Relaxed structures: I4/m Ti5Se4(100) on Fm-3m ZrO2(111)

2 cells of Ti5Se4(100) on 6 of ZrO2(111), with [001] along [10-1]; the film is strained by +3.1% and −3.4% in the plane and +0.8% along its normal. The learned potential PET-MAD placed the film on the substrate, for up to three pairs of terminations. DFT then relaxed up to 6 Å on each side of the interface, with the rest of the substrate held and the rest of the film rigid, and the same atoms of each slab alone.

The interface (84 O, 24 Se, 30 Ti and 42 Zr atoms), relaxed in r2SCAN+rVV10:
180
Lattice="3.5926 0 0 0 18.6677 0 0 0 50.4" pbc="T T F"
O 0.003 2.074 7.122
O 1.799 5.186 7.122
O 0.003 8.297 7.122
O 1.799 11.408 7.122
O 0.003 14.52 7.122
O 1.799 17.631 7.122
Zr 1.795 3.103 7.916
Zr 3.591 6.214 7.916
Zr 1.795 9.326 7.916
Zr 3.591 12.437 7.916
Zr 1.795 15.548 7.916
Zr 3.591 18.66 7.916
O 1.798 1.035 8.656
O 0.002 4.146 8.656
O 1.798 7.258 8.656
O 0.002 10.369 8.656
O 1.798 13.48 8.656
O 0.002 16.591 8.656
O 1.797 3.109 10.064
O 0.001 6.221 10.064
O 1.797 9.332 10.064
O 0.001 12.443 10.064
O 1.797 15.554 10.064
O 0.001 18.666 10.064
Zr 1.792 1.035 10.809
Zr 3.588 4.146 10.809
Zr 1.792 7.257 10.809
Zr 3.588 10.369 10.809
Zr 1.792 13.48 10.809
Zr 3.588 16.591 10.809
O 0.001 2.072 11.538
O 1.797 5.184 11.538
O 0.001 8.295 11.538
O 1.797 11.406 11.538
O 0.001 14.518 11.538
O 1.797 17.629 11.538
O 1.796 1.037 13.008
O 0 4.148 13.008
O 1.796 7.26 13.008
O 0 10.371 13.008
O 1.796 13.482 13.008
O 0 16.593 13.008
Zr 0 2.074 13.741
Zr 1.796 5.186 13.741
Zr 0 8.297 13.741
Zr 1.796 11.408 13.741
Zr 0 14.519 13.741
Zr 1.796 17.631 13.741
O 0 0 14.475
O 1.796 3.111 14.475
O 0 6.223 14.475
O 1.796 9.334 14.475
O 0 12.445 14.475
O 1.796 15.556 14.475
O 0 2.074 15.941
O 1.796 5.186 15.941
O 0 8.297 15.941
O 1.796 11.408 15.941
O 0 14.519 15.941
O 1.796 17.631 15.941
Zr 0 0 16.675
Zr 1.796 3.111 16.675
Zr 0 6.223 16.675
Zr 1.796 9.334 16.675
Zr 0 12.445 16.675
Zr 1.796 15.556 16.675
O 1.796 1.037 17.408
O 0 4.148 17.408
O 1.796 7.26 17.408
O 0 10.371 17.408
O 1.796 13.482 17.408
O 0 16.593 17.408
O 0 0 18.875
O 1.796 3.111 18.875
O 0 6.223 18.875
O 1.796 9.334 18.875
O 0 12.445 18.875
O 1.796 15.556 18.875
Zr 1.796 1.037 19.608
Zr 0 4.148 19.608
Zr 1.796 7.26 19.608
Zr 0 10.371 19.608
Zr 1.796 13.482 19.608
Zr 0 16.593 19.608
O 0 2.074 20.341
O 1.796 5.186 20.341
O 0 8.297 20.341
O 1.796 11.408 20.341
O 0 14.519 20.341
O 1.796 17.631 20.341
O 1.796 1.108 21.824
O 0 4.119 21.836
O 1.797 7.294 21.842
O 0 10.325 21.761
O 3.592 16.547 21.767
O 1.796 13.502 21.937
Zr 1.796 5.198 22.522
Zr 3.592 14.585 22.5
Zr 1.796 17.694 22.492
Zr 3.592 2.063 22.595
Zr 0 8.329 22.558
Zr 1.796 11.341 22.56
O 3.592 18.63 23.154
O 0 6.219 23.257
O 1.795 15.714 23.329
O 1.796 3.095 23.394
O 1.797 9.403 23.368
O 0 12.15 23.433
O 3.59 14.357 24.549
O 1.797 5.241 24.666
O 0.001 8.289 24.693
O 1.795 17.868 24.816
O 3.591 1.941 24.959
O 1.796 11.317 25.197
Zr 0.001 6.298 25.406
Zr 1.794 15.528 25.404
Zr 1.797 3.358 25.508
Zr 3.591 12.55 25.511
Zr 0 18.52 25.494
Zr 1.798 9.221 25.649
O 3.59 16.38 26.053
O 0.001 4.288 26.153
O 1.794 13.69 26.185
O 1.797 7.164 26.271
O 0.002 9.658 26.77
O 0.028 0.255 27.333
Se 1.807 2.742 28.314
Se 1.805 11.944 28.361
Ti 0.008 10.116 28.735
Ti 0.011 0.903 29.082
Ti 0.009 3.787 29.877
Ti 0.009 12.989 29.897
Se 1.804 8.766 30.107
Se 1.807 18.152 30.336
Ti 1.806 2.085 30.932
Ti 1.805 11.296 30.876
Se 1.806 4.709 31.486
Se 1.805 13.953 31.491
Ti 0.009 9.495 31.979
Ti 0.01 0.198 32.132
Ti 0.01 3.297 32.777
Ti 0.009 12.573 32.784
Se 0.009 7.236 33.188
Se 0.01 16.554 33.198
Se 1.805 10.76 33.446
Se 1.806 1.487 33.513
Ti 1.805 5.457 33.933
Ti 1.805 14.768 33.922
Ti 1.806 8.493 34.586
Ti 1.806 17.827 34.586
Se 0.009 4.094 35.23
Se 0.009 13.428 35.23
Ti 0.009 6.693 35.794
Ti 0.009 16.027 35.794
Se 0.009 9.291 36.357
Se 0.009 18.625 36.357
Ti 1.803 4.892 37.003
Ti 1.803 14.226 37.003
Ti 1.806 7.915 37.646
Ti 1.806 17.249 37.646
Se 1.805 2.574 38.06
Se 1.805 11.908 38.06
Se 0.006 6.138 38.381
Se 0.006 15.472 38.381
Ti 0.009 0.766 38.824
Ti 0.009 10.1 38.824
Ti 0.01 3.848 39.454
Ti 0.01 13.182 39.454
Se 1.805 8.684 40.114
Se 1.805 18.018 40.114
Ti 1.806 1.988 40.625
Ti 1.806 11.322 40.625
Se 1.806 4.6 41.249
Se 1.806 13.933 41.249
Ti 0.009 0.31 41.745
Ti 0.009 9.643 41.745
Ti 0.008 3.064 42.354
Ti 0.008 12.398 42.354
Se 1.805 1.43 43.267
Se 1.805 10.764 43.267

The strained slab of I4/m Ti5Se4(100) alone (24 Se and 30 Ti atoms), relaxed in r2SCAN+rVV10:
54
Lattice="3.5926 0 0 0 18.6677 0 0 0 28" pbc="T T F"
Se 1.802 2.55 6.517
Se 1.803 11.884 6.516
Ti 0.005 0.91 7.411
Ti 0.006 10.244 7.41
Ti 0.005 3.656 8.038
Ti 0.006 12.99 8.038
Se 1.803 8.716 8.53
Se 1.802 18.05 8.53
Ti 1.802 1.987 9.145
Ti 1.803 11.321 9.145
Se 1.802 4.622 9.658
Se 1.803 13.956 9.658
Ti 0.006 0.081 10.33
Ti 0.007 9.414 10.33
Ti 0.005 3.22 10.961
Ti 0.006 12.554 10.961
Se 0.006 7.139 11.415
Se 0.006 16.473 11.416
Se 1.802 1.391 11.705
Se 1.803 10.725 11.705
Ti 1.801 5.364 12.127
Ti 1.801 14.698 12.127
Ti 1.802 8.413 12.792
Ti 1.802 17.747 12.792
Se 0.005 4.014 13.436
Se 0.005 13.348 13.436
Ti 0.005 6.612 13.999
Ti 0.005 15.946 13.999
Se 0.005 9.21 14.563
Se 0.005 18.544 14.563
Ti 1.798 4.812 15.209
Ti 1.798 14.145 15.209
Ti 1.802 7.835 15.852
Ti 1.802 17.169 15.852
Se 1.8 2.494 16.266
Se 1.8 11.828 16.266
Se 0.002 6.058 16.587
Se 0.002 15.392 16.587
Ti 0.005 0.686 17.03
Ti 0.005 10.02 17.03
Ti 0.005 3.768 17.659
Ti 0.005 13.102 17.659
Se 1.801 8.604 18.32
Se 1.801 17.937 18.32
Ti 1.801 1.908 18.831
Ti 1.801 11.242 18.831
Se 1.802 4.519 19.455
Se 1.802 13.853 19.455
Ti 0.005 0.229 19.951
Ti 0.005 9.563 19.951
Ti 0.003 2.984 20.56
Ti 0.003 12.318 20.56
Se 1.801 1.349 21.473
Se 1.801 10.683 21.473
